Relaxed crystal structures

La3Co (Pnma), relaxed in PBEsol:
{"group": "Pnma", "cell": {"a": 6.918, "b": 9.826, "c": 6.481}, "sites": [["La", "4c", 0.0613, 0.25, 0.1338], ["La", "8d", 0.1549, 0.0682, 0.6665], ["Co", "4c", 0.3764, 0.25, 0.9329]]}
